Relaxed structures: P21/c Pb2O3(100) on Pnma CaTiO3(001)

1 cell of Pb2O3(100) on 1 of CaTiO3(001), with [010] along [100]; the film is strained by −2.6% and −3.8% in the plane and +3.6% along its normal. The learned potential PET-MAD placed the film on the substrate, for up to three pairs of terminations. DFT then relaxed up to 6 Å on each side of the interface, with the rest of the substrate held and the rest of the film rigid, and the same atoms of each slab alone.

The interface (14 Ca, 90 O, 32 Pb and 14 Ti atoms), relaxed in r2SCAN+rVV10:
150
Lattice="5.4441 0 0 0 7.62 0 0 0 60.48" pbc="T T F"
O 1.772 0.066 6.865
O 1.772 3.748 6.865
O 5.259 5.718 7.339
Ca 2.885 5.718 7.565
Ca 2.925 1.909 7.776
O 5.277 1.907 7.803
Ti 0.283 3.86 7.792
Ti 0.284 7.574 7.791
O 3.809 4.017 8.873
O 3.809 7.417 8.873
O 1.05 4.062 9.421
O 1.051 7.368 9.418
O 2.573 1.905 10.051
Ti 2.793 0.005 10.426
Ti 2.794 3.811 10.428
Ca 5.234 5.717 10.444
Ca 0.244 1.906 10.501
O 2.837 5.715 10.841
O 4.298 0.312 11.575
O 4.297 3.498 11.576
O 1.579 0.304 12.012
O 1.579 3.506 12.012
O 0.099 5.715 12.726
Ti 0 0 13.134
Ca 2.947 1.905 13.09
Ti 0 3.81 13.134
Ca 2.497 5.715 13.178
O 5.345 1.905 13.542
O 3.865 4.114 14.256
O 3.865 7.316 14.256
O 1.143 4.114 14.693
O 1.143 7.316 14.693
O 2.623 1.905 15.407
Ti 2.722 0 15.815
Ti 2.722 3.81 15.815
Ca 5.219 5.715 15.771
Ca 0.225 1.905 15.859
O 2.821 5.715 16.223
O 4.302 0.304 16.937
O 4.302 3.506 16.937
O 1.579 0.304 17.375
O 1.579 3.506 17.375
O 0.099 5.715 18.088
Ti 0 0 18.497
Ca 2.947 1.905 18.453
Ti 0 3.81 18.497
Ca 2.497 5.715 18.54
O 5.345 1.905 18.905
O 3.883 4.129 19.579
O 3.888 7.308 19.602
O 1.18 4.107 20.073
O 1.175 7.324 20.091
O 2.644 1.897 20.79
Ca 0.294 1.888 21.128
Ca 5.2 5.708 21.061
Ti 2.687 3.815 21.223
Ti 2.695 7.605 21.228
O 2.89 5.718 21.62
O 4.487 0.228 22.131
O 4.492 3.56 22.066
O 1.747 3.571 22.818
O 1.771 0.236 22.87
Ti 5.291 3.76 23.644
O 0.235 5.708 23.617
Ti 5.325 0.026 23.686
Ca 2.535 5.785 24.08
O 0.202 1.922 24.176
Ca 2.599 1.943 24.398
O 3.855 3.946 24.679
O 3.948 7.525 24.83
O 1.5 6.132 26.531
O 2.766 2.12 26.701
Pb 4.798 5.322 26.708
Pb 4.923 1.41 26.767
O 0.228 3.541 28.003
O 4.084 7.268 28.045
Pb 2.122 6.521 28.517
Pb 2.127 2.704 28.591
O 1.076 0.786 28.847
O 3.185 4.609 28.772
O 3.85 2.043 29.803
O 0.462 5.845 29.822
Pb 4.881 3.936 30.034
Pb 4.826 0.096 30.069
O 1.35 3.153 30.644
O 2.911 6.959 30.636
O 0.079 0.539 31.987
O 4.207 4.347 31.987
Pb 2.235 1.212 32.094
Pb 2.05 5.017 32.092
Pb 4.774 2.685 33.754
Pb 4.954 6.49 33.753
O 1.488 3.351 33.859
O 2.798 7.161 33.856
O 0.241 0.687 35.182
O 4.044 4.495 35.184
Pb 2.159 3.688 35.837
Pb 2.124 7.497 35.834
O 3.163 1.78 36.026
O 1.12 5.589 36.029
O 0.441 3.038 37.029
O 3.842 6.85 37.029
Pb 4.88 1.131 37.22
Pb 4.847 4.941 37.222
O 1.32 0.319 37.874
O 2.963 4.13 37.875
O 4.207 1.465 39.198
O 0.079 5.276 39.198
Pb 2.05 2.135 39.303
Pb 2.235 5.949 39.306
Pb 4.954 3.608 40.964
Pb 4.774 7.423 40.965
O 1.488 0.469 41.07
O 2.798 4.279 41.068
O 4.044 1.613 42.396
O 0.241 5.425 42.393
Pb 2.159 0.805 43.048
Pb 2.124 4.614 43.046
O 1.12 2.707 43.24
O 3.163 6.517 43.237
O 0.441 0.155 44.241
O 3.842 3.967 44.24
Pb 4.847 2.058 44.434
Pb 4.88 5.869 44.431
O 2.963 1.248 45.086
O 1.32 5.057 45.085
O 0.079 2.394 46.409
O 4.207 6.202 46.41
Pb 2.235 3.067 46.517
Pb 2.05 6.872 46.515
Pb 4.954 0.725 48.176
Pb 4.774 4.54 48.176
O 2.798 1.396 48.279
O 1.488 5.206 48.281
O 0.196 2.58 49.663
O 4.089 6.389 49.662
Pb 2.12 1.834 50.231
Pb 2.166 5.644 50.233
O 3.185 3.722 50.356
O 1.102 7.532 50.359
O 3.748 1.112 51.507
O 0.539 4.924 51.51
Pb 4.841 3.031 51.694
Pb 4.89 6.843 51.694
O 1.37 2.337 52.316
O 2.92 6.145 52.318
O 4.006 3.481 53.495
O 0.281 7.295 53.497
Pb 2.251 0.61 53.606
Pb 2.038 4.417 53.609

The strained slab of P21/c Pb2O3(100) alone (48 O and 32 Pb atoms), relaxed in r2SCAN+rVV10:
80
Lattice="5.4441 0 0 0 7.62 0 0 0 40.32" pbc="T T F"
Pb 5.009 1.324 6.713
Pb 4.753 5.135 6.713
O 3.032 2.245 6.816
O 1.286 6.057 6.817
O 0.21 3.41 7.988
O 4.108 7.22 7.989
Pb 2.185 2.713 8.602
Pb 2.133 6.524 8.604
O 1.032 0.822 8.771
O 3.285 4.631 8.772
O 3.846 2.026 9.932
O 0.471 5.835 9.932
Pb 4.853 0.101 10.069
Pb 4.908 3.911 10.067
O 1.399 3.171 10.626
O 2.918 6.982 10.626
O 0.094 0.538 12.014
O 4.222 4.346 12.014
Pb 2.251 1.211 12.122
Pb 2.066 5.016 12.12
Pb 4.789 2.684 13.781
Pb 4.97 6.489 13.78
O 1.504 3.35 13.886
O 2.814 7.16 13.884
O 0.257 0.686 15.209
O 4.06 4.494 15.212
Pb 2.175 3.686 15.864
Pb 2.14 7.496 15.862
O 3.179 1.778 16.053
O 1.135 5.588 16.056
O 0.457 3.037 17.057
O 3.858 6.848 17.056
Pb 4.896 1.13 17.247
Pb 4.863 4.94 17.25
O 1.335 0.318 17.901
O 2.979 4.129 17.902
O 4.222 1.464 19.226
O 0.094 5.275 19.226
Pb 2.066 2.133 19.331
Pb 2.251 5.948 19.333
Pb 4.97 3.606 20.992
Pb 4.789 7.421 20.992
O 1.504 0.467 21.097
O 2.814 4.277 21.095
O 4.06 1.612 22.423
O 0.257 5.423 22.421
Pb 2.175 0.804 23.076
Pb 2.14 4.613 23.073
O 1.135 2.705 23.268
O 3.179 6.516 23.264
O 0.457 0.154 24.268
O 3.858 3.966 24.267
Pb 4.863 2.057 24.461
Pb 4.896 5.867 24.459
O 2.979 1.246 25.114
O 1.335 5.056 25.113
O 0.094 2.393 26.437
O 4.222 6.201 26.437
Pb 2.251 3.066 26.544
Pb 2.066 6.871 26.542
Pb 4.97 0.724 28.203
Pb 4.789 4.539 28.204
O 2.814 1.395 28.307
O 1.504 5.205 28.309
O 0.211 2.579 29.69
O 4.105 6.388 29.69
Pb 2.135 1.833 30.258
Pb 2.182 5.643 30.261
O 3.201 3.721 30.383
O 1.117 7.53 30.386
O 3.764 1.111 31.534
O 0.554 4.923 31.537
Pb 4.857 3.03 31.721
Pb 4.905 6.842 31.722
O 1.385 2.336 32.343
O 2.935 6.144 32.346
O 4.022 3.479 33.523
O 0.296 7.294 33.525
Pb 2.267 0.609 33.634
Pb 2.054 4.416 33.636
